Relaxed point defects in SiLiAgTe3 (Cc)

Each is one defect in a periodic cell, named by the atoms that it adds and removes. Nearby atoms may have rearranged, and its site needn't be the most stable one. Unless it was free, the lattice is the bulk crystal's, which may come from another functional.

One interstitial H atom (Ag8HLi8Si8Te24, charge -1), loosely relaxed in r2SCAN+rVV10:
49
Lattice="-5.7712 -6.6968 6.8016 -5.7712 6.6968 6.8016 -8.9983 -6.6968 -7.6233" pbc="T T T"
H -8.791 -5.49 -4.837
Si -10.066 -7.882 -3.96
Te -7.511 -3.171 -3.173
Te -11.28 -5.719 -3.105
Li -11.11 -1.287 -0.909
Li -3.594 -1.246 -0.561
Ag -10.988 -9.892 -0.519
Si -11 -5.589 -0.523
Ag -7.305 -3.223 -0.403
Te -8.609 -5.628 0.094
Te -12.18 -3.515 0.158
Te -12.304 -7.633 0.381
Si -14.545 -12.175 0.471
Te -4.709 -3.493 0.52
Te -8.604 -0.964 0.574
Te -1.194 -0.924 1.087
Li -15.929 -5.369 2.401
Ag -15.981 -9.933 2.721
Li -12.23 1.155 2.7
Li -8.295 -5.44 2.778
Ag -12.116 -3.537 2.93
Si -12.07 -7.807 2.984
Li -4.765 1.213 3.039
Si -8.373 -1.103 3.18
Ag -8.422 3.243 3.185
Te -17.205 -7.577 3.257
Ag -4.942 -3.651 3.29
Te -17.099 -3.198 3.525
Te -13.429 -1.178 3.488
Te -9.677 -7.702 3.563
Te -9.514 -3.215 3.816
Te -5.986 -1.098 3.798
Te -13.399 -5.783 3.903
Te -5.806 3.501 4.032
Te -9.683 0.941 4.087
Te -6.128 -5.837 4.388
Li -13.133 -1.218 6.157
Si -13.06 -5.614 6.493
Li -5.724 -1.216 6.495
Ag -9.45 -3.307 6.596
Si -9.38 1.069 6.679
Te -17.9 -5.657 6.813
Ag -5.777 3.492 6.802
Te -10.673 -5.719 7.131
Te -14.164 -3.504 7.187
Te -6.989 1.044 7.325
Te -6.832 -3.435 7.539
Te -10.661 -0.991 7.545
Si -10.591 -0.984 10.188

One interstitial H atom (Ag8HLi8Si8Te24, atomic moments summing to 0.6 μB), loosely relaxed in r2SCAN+rVV10:
49
Lattice="-5.7712 -6.6968 6.8016 -5.7712 6.6968 6.8016 -8.9983 -6.6968 -7.6233" pbc="T T T"
Si -10.003 -7.791 -3.899
Ag -10.085 -3.335 -3.747
Te -7.373 -3.268 -3.181
Te -11.311 -5.728 -3.019
Li -11.071 -1.352 -0.735
Ag -11.02 -9.866 -0.512
Li -3.698 -1.278 -0.46
Si -11.048 -5.59 -0.443
Ag -7.382 -3.239 -0.399
Te -8.652 -5.637 0.144
Te -12.263 -3.534 0.25
Te -12.346 -7.636 0.45
Te -4.789 -3.533 0.535
Te -8.601 -0.955 0.616
Te -1.345 -0.86 1.172
Li -15.785 -5.363 2.381
Li -11.986 1.119 2.708
Li -8.388 -5.459 2.808
Si -12.019 -7.825 3.032
Ag -12.105 -3.495 3.03
Li -4.774 1.251 3.054
Si -8.309 -1.119 3.22
Ag -8.31 3.272 3.175
Te -17.088 -7.552 3.348
Ag -4.715 -3.489 3.304
Te -16.926 -3.199 3.537
Te -13.363 -1.061 3.474
Te -9.634 -7.728 3.651
Te -13.358 -5.798 3.941
Te -9.475 -3.214 3.852
Te -5.933 -1.07 3.875
Te -9.575 0.966 4.081
Te -5.727 3.558 4.102
Te -5.991 -5.749 4.235
H -17.833 -6.362 5.307
Li -13.187 -1.223 6.156
Si -13.065 -5.605 6.52
Ag -9.391 -3.298 6.614
Li -5.861 -1.228 6.58
Si -9.387 1.077 6.688
Te -18.269 -5.505 6.753
Ag -5.854 3.628 6.881
Si -6.011 -5.437 6.962
Te -10.686 -5.683 7.164
Te -14.214 -3.511 7.199
Te -7 1.112 7.328
Te -10.66 -1.002 7.491
Te -6.955 -3.32 7.882
Si -10.464 -1.007 10.122

One interstitial H atom (Ag16HLi16Si16Te48, charge +1), relaxed in r2SCAN+rVV10:
97
Lattice="3.227 0 14.4248 14.7695 0 0.8217 7.3848 13.3936 0.4109" pbc="T T T"
Ag 3.784 3.541 0.233
Ag 7.45 10.181 0.527
Si 7.469 1.086 0.58
Ag 11.119 3.503 0.74
Te 2.376 1.142 0.772
Si 11.104 7.758 0.777
Si 14.707 1.059 0.913
Te 6.148 7.765 0.997
Ag 14.812 10.278 1.012
Te 9.85 1.062 1.204
Si 18.538 7.773 1.166
Te 6.315 3.176 1.255
Te 13.507 7.806 1.374
Te 10.066 9.931 1.364
Te 13.694 3.162 1.696
Te 9.783 5.736 1.696
Te 17.389 9.852 1.887
Te 13.417 12.532 1.926
Te 17.211 5.741 2.088
Te 20.859 12.411 2.302
Li 2.755 1.135 3.583
Li 6.296 7.937 3.704
Li 9.981 1.243 3.911
Ag 6.394 3.197 4.023
Li 13.687 7.964 4.091
Ag 10.076 9.873 4.14
Si 10.119 5.588 4.282
Ag 13.751 3.185 4.485
Te 5.127 5.622 4.5
Si 13.838 12.268 4.494
Si 17.521 5.573 4.679
Ag 17.461 9.837 4.662
Te 8.807 12.292 4.674
Te 12.517 5.639 4.863
Si 21.183 12.295 4.903
Te 5.167 0.913 5.023
Te 8.968 3.508 4.977
Te 16.226 12.289 5.084
Te 8.807 7.627 5.174
Te 12.633 10.212 5.157
Te 16.383 3.447 5.283
Te 12.472 0.916 5.417
Te 16.173 7.575 5.614
Te 20.039 10.205 5.581
Li 5.247 5.444 7.207
Li 8.962 12.138 7.39
Si 5.414 1.063 7.61
Li 12.645 5.436 7.572
Ag 9.042 3.469 7.749
Si 9.088 7.77 7.768
Li 16.355 12.146 7.786
Ag 12.713 10.155 7.925
Si 12.786 1.066 8.002
Ag 16.419 3.479 8.06
Te 7.795 1.028 8.241
Te 4.226 3.144 8.229
Si 16.476 7.751 8.2
Te 11.466 7.726 8.407
Te 7.94 9.859 8.437
Ag 20.114 10.187 8.351
Te 15.171 1.048 8.617
Te 11.639 3.16 8.655
Te 7.746 5.742 8.674
Te 18.854 7.754 8.842
Te 15.316 9.863 8.811
Te 11.469 12.42 8.918
Te 15.135 5.723 9.087
Te 18.815 12.438 9.316
Li 7.919 1.234 10.926
Ag 4.275 3.212 10.988
Li 11.579 7.942 11.107
Ag 7.974 9.878 11.199
Li 15.225 1.246 11.316
Si 8.033 5.609 11.259
Ag 11.675 3.2 11.421
Ag 15.334 9.908 11.549
Si 11.717 12.262 11.504
Li 18.943 7.949 11.55
Si 15.414 5.592 11.68
Te 6.865 3.517 11.91
Te 10.409 5.628 11.903
Si 19.09 12.327 11.902
Te 10.539 10.202 12.182
Te 17.791 5.626 12.333
Te 14.081 12.357 12.256
Te 10.387 0.95 12.419
Te 14.245 3.525 12.392
Te 21.472 12.3 12.524
Te 14.081 7.625 12.591
Te 17.908 10.239 12.619
Te 17.778 0.928 12.763
Te 21.467 7.626 13.006
H 6.098 0.022 13.972
Li 15.465 10.729 14.269
Li 10.528 5.459 14.602
Li 17.921 5.471 15.038
Li 21.588 12.133 15.226
